Relaxed structures: Sr2Ag2AsPO8

A uniaxial stress strained Sr2Ag2AsPO8 along [010]. Positive strain is tensile. Indices refer to the conventional cell of the ordered crystal (Amm2). The atoms and the rest of the lattice relaxed, so that the only stress is the imposed one.

Sr2Ag2AsPO8 (Amm2), relaxed in r2SCAN:
{"group": "Amm2", "cell": {"a": 7.176, "b": 5.983, "c": 9.54}, "sites": [["Ag", "2a", 0, 0, 0.6842], ["Ag", "2b", 0.5, 0, 0.3141], ["As", "2b", 0.5, 0, 0.648], ["O", "4c", 0.1753, 0, 0.2586], ["O", "4c", 0.3084, 0, 0.7494], ["O", "4d", 0, 0.2098, 0.4491], ["O", "4e", 0.5, 0.2273, 0.5408], ["P", "2a", 0, 0, 0.3522], ["Sr", "4c", 0.2434, 0, 0.0029]]}

Sr2Ag2AsPO8 (Amm2), -2% uniaxial strain along [010], relaxed in r2SCAN:
{"group": "Amm2", "cell": {"a": 7.261, "b": 5.863, "c": 9.544}, "sites": [["Ag", "2a", 0, 0, 0.6846], ["Ag", "2b", 0.5, 0, 0.3144], ["As", "2b", 0.5, 0, 0.6491], ["O", "4c", 0.1736, 0, 0.2585], ["O", "4c", 0.3097, 0, 0.7492], ["O", "4d", 0, 0.213, 0.4489], ["O", "4e", 0.5, 0.2301, 0.5407], ["P", "2a", 0, 0, 0.3513], ["Sr", "4c", 0.2434, 0, 0.0031]]}

Sr2Ag2AsPO8 (Amm2), -2% uniaxial strain along [010], relaxed in PBEsol:
{"group": "Amm2", "cell": {"a": 7.14, "b": 5.879, "c": 9.531}, "sites": [["Ag", "2a", 0, 0, 0.6842], ["Ag", "2b", 0.5, 0, 0.3147], ["As", "2b", 0.5, 0, 0.6485], ["O", "4c", 0.1773, 0, 0.2582], ["O", "4c", 0.3055, 0, 0.7499], ["O", "4d", 0, 0.2131, 0.4505], ["O", "4e", 0.5, 0.2299, 0.5384], ["P", "2a", 0, 0, 0.3521], ["Sr", "4c", 0.2433, 0, 0.0033]]}

Sr2Ag2AsPO8 (Amm2), -1% uniaxial strain along [010], relaxed in r2SCAN:
{"group": "Amm2", "cell": {"a": 7.217, "b": 5.923, "c": 9.543}, "sites": [["Ag", "2a", 0, 0, 0.6843], ["Ag", "2b", 0.5, 0, 0.3143], ["As", "2b", 0.5, 0, 0.6486], ["O", "4c", 0.1745, 0, 0.2586], ["O", "4c", 0.309, 0, 0.7493], ["O", "4d", 0, 0.2114, 0.449], ["O", "4e", 0.5, 0.2286, 0.5407], ["P", "2a", 0, 0, 0.3517], ["Sr", "4c", 0.2434, 0, 0.003]]}

Sr2Ag2AsPO8 (Amm2), -1% uniaxial strain along [010], relaxed in PBEsol:
{"group": "Amm2", "cell": {"a": 7.101, "b": 5.939, "c": 9.526}, "sites": [["Ag", "2a", 0, 0, 0.6841], ["Ag", "2b", 0.5, 0, 0.3144], ["As", "2b", 0.5, 0, 0.6478], ["O", "4c", 0.178, 0, 0.2583], ["O", "4c", 0.305, 0, 0.7499], ["O", "4d", 0, 0.2115, 0.4507], ["O", "4e", 0.5, 0.2286, 0.5384], ["P", "2a", 0, 0, 0.3526], ["Sr", "4c", 0.2434, 0, 0.0032]]}

Sr2Ag2AsPO8 (Amm2), +1% uniaxial strain along [010], relaxed in r2SCAN:
{"group": "Amm2", "cell": {"a": 7.142, "b": 6.043, "c": 9.533}, "sites": [["Ag", "2a", 0, 0, 0.684], ["Ag", "2b", 0.5, 0, 0.3139], ["As", "2b", 0.5, 0, 0.6475], ["O", "4c", 0.1759, 0, 0.2587], ["O", "4c", 0.308, 0, 0.7494], ["O", "4d", 0, 0.2083, 0.4493], ["O", "4e", 0.5, 0.2259, 0.5407], ["P", "2a", 0, 0, 0.3526], ["Sr", "4c", 0.2435, 0, 0.0029]]}

Sr2Ag2AsPO8 (Amm2), +1% uniaxial strain along [010], relaxed in PBEsol:
{"group": "Amm2", "cell": {"a": 7.036, "b": 6.059, "c": 9.507}, "sites": [["Ag", "2a", 0, 0, 0.6842], ["Ag", "2b", 0.5, 0, 0.3136], ["As", "2b", 0.5, 0, 0.6464], ["O", "4c", 0.1793, 0, 0.2585], ["O", "4c", 0.3044, 0, 0.75], ["O", "4d", 0, 0.2086, 0.4513], ["O", "4e", 0.5, 0.2261, 0.5382], ["P", "2a", 0, 0, 0.3538], ["Sr", "4c", 0.2435, 0, 0.003]]}

Sr2Ag2AsPO8 (Amm2), +2% uniaxial strain along [010], relaxed in r2SCAN:
{"group": "Amm2", "cell": {"a": 7.111, "b": 6.103, "c": 9.524}, "sites": [["Ag", "2a", 0, 0, 0.6839], ["Ag", "2b", 0.5, 0, 0.3137], ["As", "2b", 0.5, 0, 0.6469], ["O", "4c", 0.1765, 0, 0.2588], ["O", "4c", 0.3076, 0, 0.7495], ["O", "4d", 0, 0.2068, 0.4495], ["O", "4e", 0.5, 0.2247, 0.5407], ["P", "2a", 0, 0, 0.3531], ["Sr", "4c", 0.2436, 0, 0.0028]]}

Sr2Ag2AsPO8 (Amm2), +2% uniaxial strain along [010], relaxed in PBEsol:
{"group": "Amm2", "cell": {"a": 7.008, "b": 6.119, "c": 9.496}, "sites": [["Ag", "2a", 0, 0, 0.6844], ["Ag", "2b", 0.5, 0, 0.3132], ["As", "2b", 0.5, 0, 0.6456], ["O", "4c", 0.1798, 0, 0.2586], ["O", "4c", 0.3041, 0, 0.75], ["O", "4d", 0, 0.2071, 0.4515], ["O", "4e", 0.5, 0.225, 0.5381], ["P", "2a", 0, 0, 0.3544], ["Sr", "4c", 0.2436, 0, 0.003]]}

Sr2Ag2AsPO8 (Amm2), +2% uniaxial strain along [010], other dimensions held, relaxed in r2SCAN:
{"group": "Amm2", "cell": {"a": 7.177, "b": 6.103, "c": 9.539}, "sites": [["Ag", "2a", 0, 0, 0.6837], ["Ag", "2b", 0.5, 0, 0.3142], ["As", "2b", 0.5, 0, 0.6473], ["O", "4c", 0.1753, 0, 0.2588], ["O", "4c", 0.3085, 0, 0.7492], ["O", "4d", 0, 0.2071, 0.4492], ["O", "4e", 0.5, 0.225, 0.5411], ["P", "2a", 0, 0, 0.3528], ["Sr", "4c", 0.2437, 0, 0.0027]]}

Sr2Ag2AsPO8 (Amm2), +2% uniaxial strain along [010], other dimensions held, relaxed in PBEsol:
{"group": "Amm2", "cell": {"a": 7.067, "b": 6.119, "c": 9.517}, "sites": [["Ag", "2a", 0, 0, 0.6839], ["Ag", "2b", 0.5, 0, 0.314], ["As", "2b", 0.5, 0, 0.6461], ["O", "4c", 0.1787, 0, 0.2586], ["O", "4c", 0.3048, 0, 0.7497], ["O", "4d", 0, 0.2074, 0.4511], ["O", "4e", 0.5, 0.2253, 0.5387], ["P", "2a", 0, 0, 0.354], ["Sr", "4c", 0.2437, 0, 0.0029]]}
